Relaxed structures from a DFT study of the aqueous equilibrium [SiO2(OH)2]²⁻ + C2H5NO2 ⇌ [SiO(C2H3NO2)(OH)2]²⁻ + H2O; ligand, in any protonation state: acetohydroxamate

They can include metastable forms and fragments. Learned potentials proposed many of the starting structures.

A dissolved species (2 C, 5 H, 1 N, 5 O and 1 Si atoms, charge -2, singlet), relaxed in B3LYP-D4 in a continuum of water:
14
pbc="F F F"
Si 0.564 -0.098 -2.062
C -0.584 0.163 2.491
C -0.469 0.526 1.024
O -1.556 0.745 0.367
N 0.765 0.565 0.568
O 0.837 0.999 -0.812
H 0.397 0.007 2.961
H -1.115 0.968 3.025
H -1.185 -0.755 2.597
O 0.897 0.575 -3.442
O 1.459 -1.485 -1.753
O -0.994 -0.629 -1.834
H -1.39 -0.135 -1.063
H 2.374 -1.448 -2.068

A dissolved species (2 C, 7 H, 1 N, 6 O and 1 Si atoms, charge -2, singlet), relaxed in B3LYP-D4 in a continuum of water:
17
pbc="F F F"
Si -1.614 0.295 -0.483
C 2.928 -0.647 0.649
C 1.699 0.219 0.464
O 1.314 0.949 1.454
N 1.123 0.132 -0.718
O 0.002 1.008 -0.86
H 3.791 -0.014 0.915
H 2.766 -1.347 1.485
H 3.171 -1.221 -0.257
O -2.232 1.606 -1.375
O -3.273 -0.274 -0.256
O -1.164 -1.191 -1.178
O -1.366 0.434 1.186
H -0.441 0.724 1.374
H -3.199 1.598 -1.375
H -3.314 -1.09 0.259
H -0.19 -1.182 -1.284

A dissolved species (2 C, 5 H, 1 N, 5 O and 1 Si atoms, charge -2, singlet), relaxed in B3LYP-D4 in a continuum of water:
14
pbc="F F F"
Si 0.481 0.854 1.909
C -1.038 -0.043 -1.696
C 0.238 -0.772 -1.367
O 0.568 -1.846 -1.916
N 1.041 -0.21 -0.453
O 0.74 0.982 0.169
H -0.813 0.954 -2.105
H -1.64 0.107 -0.788
H -1.607 -0.625 -2.432
O 0.149 2.339 2.345
O 1.693 0.012 2.499
O -0.946 -0.071 1.987
H 1.915 -0.658 -0.172
H -0.78 -1.024 2.019

A dissolved species (2 C, 5 H, 1 N, 5 O and 1 Si atoms, charge -2, singlet), relaxed in B3LYP-D4 in a continuum of water:
14
pbc="F F F"
Si 0.988 -0.076 -1.755
C -1.668 0.531 2.039
C -0.52 0.052 1.173
O -0.29 -1.213 1.115
N 0.129 1.013 0.549
O 1.266 0.511 -0.198
H -1.782 1.623 2.014
H -2.605 0.061 1.699
H -1.498 0.211 3.08
O 0.36 0.932 -2.784
O 2.518 -0.612 -2.183
O 0.116 -1.472 -1.509
H -0.049 -1.576 -0.531
H 3.034 0.015 -2.71

A dissolved species with 12 outer waters (2 C, 29 H, 1 N, 17 O and 1 Si atoms, charge -2, singlet), relaxed in B3LYP-D4 in a continuum of water:
50
pbc="F F F"
Si 0.126 -0.931 -0.393
C -2.723 -0.599 3.312
C -1.467 -0.85 2.515
O -0.901 -2.004 2.587
N -1.066 0.159 1.774
O 0.16 -0.127 1.081
H -3.115 0.414 3.155
H -3.489 -1.335 3.02
H -2.511 -0.746 4.383
O -0.324 -0.075 -1.65
O 1.677 -1.469 -0.462
O -0.915 -2.206 -0.165
H -0.948 -2.479 0.78
H 2.165 -1.395 -1.33
O 0.823 2.196 -2.308
H 0.415 2.471 -3.142
H 0.381 1.324 -2.064
O 1.811 2.008 1.504
H 1.266 1.193 1.4
H 1.301 2.68 0.988
O -2.729 0.983 -1.689
H -1.804 0.585 -1.731
H -2.922 1.308 -2.58
O 4.145 1.437 0.256
H 4.782 2.118 0.521
H 3.301 1.675 0.729
O 0.205 3.66 -0.035
H -0.662 3.258 0.228
H 0.417 3.223 -0.892
O 0.409 -0.975 -4.052
H 0.364 -0.221 -4.659
H 0.074 -0.625 -3.176
O 1.782 -2.627 2.221
H 0.848 -2.347 2.373
H 1.976 -2.299 1.323
O -2.149 2.4 0.667
H -2.448 2.035 -0.194
H -1.792 1.594 1.146
O 2.911 -1.185 -2.828
H 2.103 -1.145 -3.39
H 3.188 -0.238 -2.734
O -1.854 -3.875 4.264
H -1.313 -4.657 4.079
H -1.51 -3.178 3.642
O -3.621 -1.479 -0.638
H -2.71 -1.801 -0.466
H -3.469 -0.598 -1.043
O 3.493 1.468 -2.427
H 3.761 1.49 -1.477
H 2.559 1.786 -2.424

A dissolved species with 12 outer waters (2 C, 31 H, 1 N, 18 O and 1 Si atoms, charge -2, singlet), relaxed in B3LYP-D4 in a continuum of water:
53
pbc="F F F"
Si -0.978 -0.697 -0.21
C 3.569 -0.177 1.251
C 2.196 0.273 0.823
O 1.538 1.071 1.594
N 1.758 -0.203 -0.32
O 0.481 0.303 -0.693
H 4.219 0.703 1.378
H 3.501 -0.679 2.23
H 4.025 -0.862 0.524
O -1.787 0.285 -1.323
O -2.437 -1.599 0.082
O -0.136 -2.115 -0.653
O -0.832 -0.206 1.396
H -0.041 0.371 1.544
H -2.735 0.086 -1.424
H -2.397 -2.325 0.733
H 0.826 -1.954 -0.633
O 0.466 3.424 0.726
H 0.82 2.525 0.939
H -0.27 3.275 0.084
O 3.009 -1.608 -2.35
H 2.614 -1.083 -1.596
H 2.228 -1.871 -2.87
O 0.73 0.78 -3.26
H 0.623 0.618 -2.27
H 1.687 0.764 -3.412
O -2.4 -3.686 2.077
H -3.237 -3.868 2.528
H -1.869 -3.118 2.693
O -4.567 -0.731 -1.209
H -3.877 -1.201 -0.664
H -4.728 -1.314 -1.966
O 0.225 4.381 3.252
H 0.241 4.101 2.299
H 0.557 5.291 3.251
O 2.219 2.407 3.857
H 2.061 1.857 3.049
H 1.573 3.137 3.758
O 0.247 -2.026 -3.53
H -0.004 -2.18 -2.597
H 0.327 -1.05 -3.584
O -1.538 3.016 -1.136
H -1.642 2.034 -1.172
H -1.106 3.231 -1.993
O -0.868 -1.929 3.46
H 0.039 -2.251 3.563
H -0.829 -1.281 2.705
O -0.789 -4.706 0.005
H -1.393 -4.533 0.754
H -0.532 -3.797 -0.278
O -0.178 3.342 -3.559
H 0.159 2.41 -3.527
H -0.77 3.369 -4.326

A dissolved species with 12 outer waters (26 H, 16 O and 1 Si atoms, charge -2, singlet), relaxed in B3LYP-D4 in a continuum of water:
43
pbc="F F F"
Si -0.062 -0.19 1.31
O 0.988 -1.009 0.397
O -1.498 0.032 0.617
O 0.604 1.305 1.723
O -0.306 -0.924 2.784
H 0.847 1.851 0.939
H 0.493 -1.289 3.228
O -1.329 2.985 2.859
H -0.602 2.419 2.514
H -2.12 2.64 2.384
O 3.057 -2.163 1.438
H 2.243 -1.725 1.007
H 3.089 -3.058 1.071
O -0.181 -2.376 -1.557
H 0.28 -1.9 -0.799
H -1.125 -2.37 -1.281
O -3.362 1.71 1.416
H -3.579 2.164 0.575
H -2.659 1.041 1.148
O 2.006 -1.979 3.93
H 2.46 -2.139 3.061
H 1.839 -2.861 4.295
O 1.097 2.652 -0.689
H 0.203 2.412 -1.029
H 1.656 1.915 -1.027
O -2.754 -1.908 -0.56
H -2.286 -1.162 -0.05
H -3.063 -2.526 0.119
O 0.029 -0.263 -3.212
H -0.083 -0.499 -4.144
H -0.094 -1.108 -2.695
O 2.255 0.252 -1.52
H 1.784 -0.222 -0.758
H 1.641 0.127 -2.273
O -1.327 1.541 -1.528
H -1.392 0.94 -0.717
H -0.971 0.965 -2.238
O -3.695 2.829 -1.219
H -2.865 2.349 -1.469
H -4.404 2.362 -1.686
O 4.534 -1.225 -1.878
H 4.937 -0.919 -2.703
H 3.714 -0.676 -1.782

A dissolved species (2 C, 5 H, 1 N, 5 O and 1 Si atoms, charge -2, singlet), relaxed in B3LYP-D4 in a continuum of water:
14
pbc="F F F"
Si -0.308 -1.685 1.422
C 0.366 1.713 -1.721
C 0.681 0.696 -0.643
O 1.255 1.109 0.432
N 0.309 -0.534 -0.931
O 0.705 -1.488 0.091
H -0.128 1.261 -2.592
H 1.3 2.198 -2.049
H -0.284 2.5 -1.304
O -0.29 -0.196 2.174
O -1.869 -1.897 0.847
O 0.13 -2.909 2.3
H -2.197 -1.176 0.29
H 0.331 0.408 1.682

A dissolved species (2 C, 5 H, 1 N, 5 O and 1 Si atoms, charge -2, singlet), relaxed in B3LYP-D4 in a continuum of water:
14
pbc="F F F"
Si 1.618 -1.382 0.374
C -1.134 1.588 0.48
C -1.416 0.513 -0.536
O -2.158 0.694 -1.527
N -0.843 -0.682 -0.335
O -0.05 -0.95 0.759
H -0.052 1.774 0.553
H -1.478 1.271 1.477
H -1.653 2.508 0.185
O 1.561 -2.477 -0.776
O 2.266 -1.638 1.796
O 2.223 0.08 -0.254
H -0.995 -1.455 -0.984
H 2.111 0.157 -1.212

A dissolved species with 12 outer waters (2 C, 29 H, 1 N, 17 O and 1 Si atoms, charge -2, singlet), relaxed in B3LYP-D4 in a continuum of water:
50
pbc="F F F"
Si -1.122 -0.463 0.647
C -0.188 3.263 -2.416
C 0.217 2.182 -1.442
O 1.255 2.357 -0.715
N -0.57 1.122 -1.439
O -0.099 0.109 -0.544
H -1.096 3 -2.975
H 0.636 3.441 -3.125
H -0.36 4.201 -1.864
O -1.432 0.797 1.677
O -2.579 -0.899 0.019
O -0.389 -1.714 1.302
H -2.984 -0.275 -0.632
H -0.672 1.424 1.843
O 3.007 0.435 0.181
H 2.312 1.045 -0.174
H 2.643 -0.472 0.068
O -3.3 0.913 -1.911
H -3.375 0.332 -2.7
H -2.324 1.102 -1.842
O 2.576 0.727 2.868
H 2.015 -0.05 3.119
H 2.8 0.588 1.911
O 0.932 -1.355 3.546
H 1.415 -2.177 3.711
H 0.408 -1.52 2.701
O 0.622 2.491 1.961
H 0.876 2.493 1.005
H 1.318 1.939 2.389
O 0.308 -3.038 -2.074
H -0.343 -3.423 -1.445
H 1.009 -2.713 -1.466
O -0.555 -0.827 -3.52
H -0.565 -0.07 -2.887
H -0.271 -1.604 -2.98
O -3.495 2.541 1.124
H -2.77 1.904 1.329
H -3.667 2.989 1.965
O -3.207 -0.866 -4.097
H -3.58 -1.72 -3.835
H -2.231 -0.947 -3.923
O -1.232 -3.957 0.11
H -0.924 -3.154 0.624
H -0.741 -4.702 0.487
O 1.926 -2.132 0.043
H 2.428 -2.812 0.516
H 1.079 -2.003 0.566
O 4.85 0.751 4.396
H 4.037 0.723 3.831
H 5.4 0.025 4.068

A dissolved species with 12 outer waters (2 C, 31 H, 1 N, 18 O and 1 Si atoms, charge -2, singlet), relaxed in B3LYP-D4 in a continuum of water:
53
pbc="F F F"
Si -0.72 -0.742 0.515
C 1.535 3.498 0.562
C 1.145 2.138 0.043
O 2.076 1.299 -0.262
N -0.144 1.903 -0.051
O -0.455 0.638 -0.621
H 0.658 4.111 0.808
H 2.138 4.019 -0.199
H 2.163 3.383 1.46
O -1.442 -1.491 -0.828
O 0.935 -0.936 0.78
O -1.113 -2.163 1.484
O -1.545 0.262 1.602
H -1.787 -2.372 -0.624
H 1.459 -0.212 0.358
H -0.861 -2.091 2.428
H -1.407 1.203 1.386
O 2.173 0.127 -2.731
H 2.042 0.539 -1.842
H 1.61 -0.683 -2.722
O -2.27 1.192 -2.511
H -2.959 0.511 -2.492
H -1.612 0.906 -1.817
O 4.868 -0.19 -2.635
H 5.228 0.16 -3.464
H 3.881 -0.131 -2.739
O -3.12 -0.557 3.662
H -2.58 -0.158 2.935
H -3.548 -1.313 3.208
O -0.348 -4.608 0.637
H -0.185 -5.153 1.42
H -0.644 -3.725 0.992
O -3.724 -2.752 1.935
H -4.247 -2.466 1.172
H -2.781 -2.558 1.686
O 1.878 -3.262 -0.396
H 1.637 -2.423 0.066
H 1.192 -3.887 -0.072
O -0.756 -1.871 4.284
H -1.637 -1.427 4.239
H -0.918 -2.704 4.752
O 0.604 -2.166 -2.631
H 1.121 -2.655 -1.949
H -0.186 -1.87 -2.125
O 4.743 1.737 -0.519
H 3.767 1.66 -0.368
H 4.907 1.103 -1.248
O -2.261 3.444 -0.722
H -1.45 2.962 -0.366
H -2.548 2.833 -1.43
O -1.124 5.689 -1.798
H -1.568 4.886 -1.423
H -1.819 6.363 -1.828

A dissolved species with 12 outer waters (2 C, 33 H, 1 N, 19 O and 1 Si atoms, charge -2, singlet), relaxed in B3LYP-D4 in a continuum of water:
56
pbc="F F F"
Si -0.234 -0.92 -0.072
C 1.844 3.717 -0.113
C 1.96 2.236 -0.351
O 3.076 1.65 -0.258
N 0.839 1.602 -0.665
O 0.832 0.288 -0.993
H 0.808 4.075 -0.17
H 2.453 4.247 -0.862
H 2.256 3.949 0.88
O -1.081 -1.299 -1.621
O 1.054 -2.104 -0.456
O -1.126 -2.194 0.808
O 0.568 -0.395 1.449
H -0.635 -1.989 -2.135
H 1.93 -1.682 -0.569
H -0.554 -2.883 1.173
H 0.035 -0.732 2.182
O -1.516 0.255 0.236
H -2.221 0.201 -0.422
H -0.026 2.122 -0.831
O 1.583 -3.855 1.499
H 1.416 -3.216 0.752
H 2.079 -3.325 2.142
O -1.982 0.839 -3.04
H -2.947 0.659 -2.995
H -1.576 0.068 -2.562
O -1.647 3.203 -1.634
H -1.816 2.342 -2.087
H -1.912 3.075 -0.698
O -3.677 -2.026 -1.462
H -2.707 -1.801 -1.522
H -3.839 -2.082 -0.494
O -1.935 2.688 1.134
H -2.81 2.664 1.548
H -1.737 1.737 0.883
O -4.695 0.152 -2.694
H -5.08 0.746 -2.032
H -4.405 -0.651 -2.182
O -3.692 -2.182 1.342
H -3.903 -1.329 1.75
H -2.695 -2.168 1.209
O 0.652 -3.667 -2.563
H 0.154 -4.435 -2.249
H 0.86 -3.143 -1.737
O 3.709 -1.02 -0.428
H 3.632 -1.216 0.531
H 3.438 -0.071 -0.47
O 1.152 1.897 2.848
H 2.127 1.905 2.811
H 0.908 1.139 2.263
O 3.023 -1.147 2.297
H 3.452 -0.287 2.474
H 2.116 -0.896 1.968
O 3.951 1.548 2.319
H 4.762 2.038 2.515
H 3.777 1.676 1.355
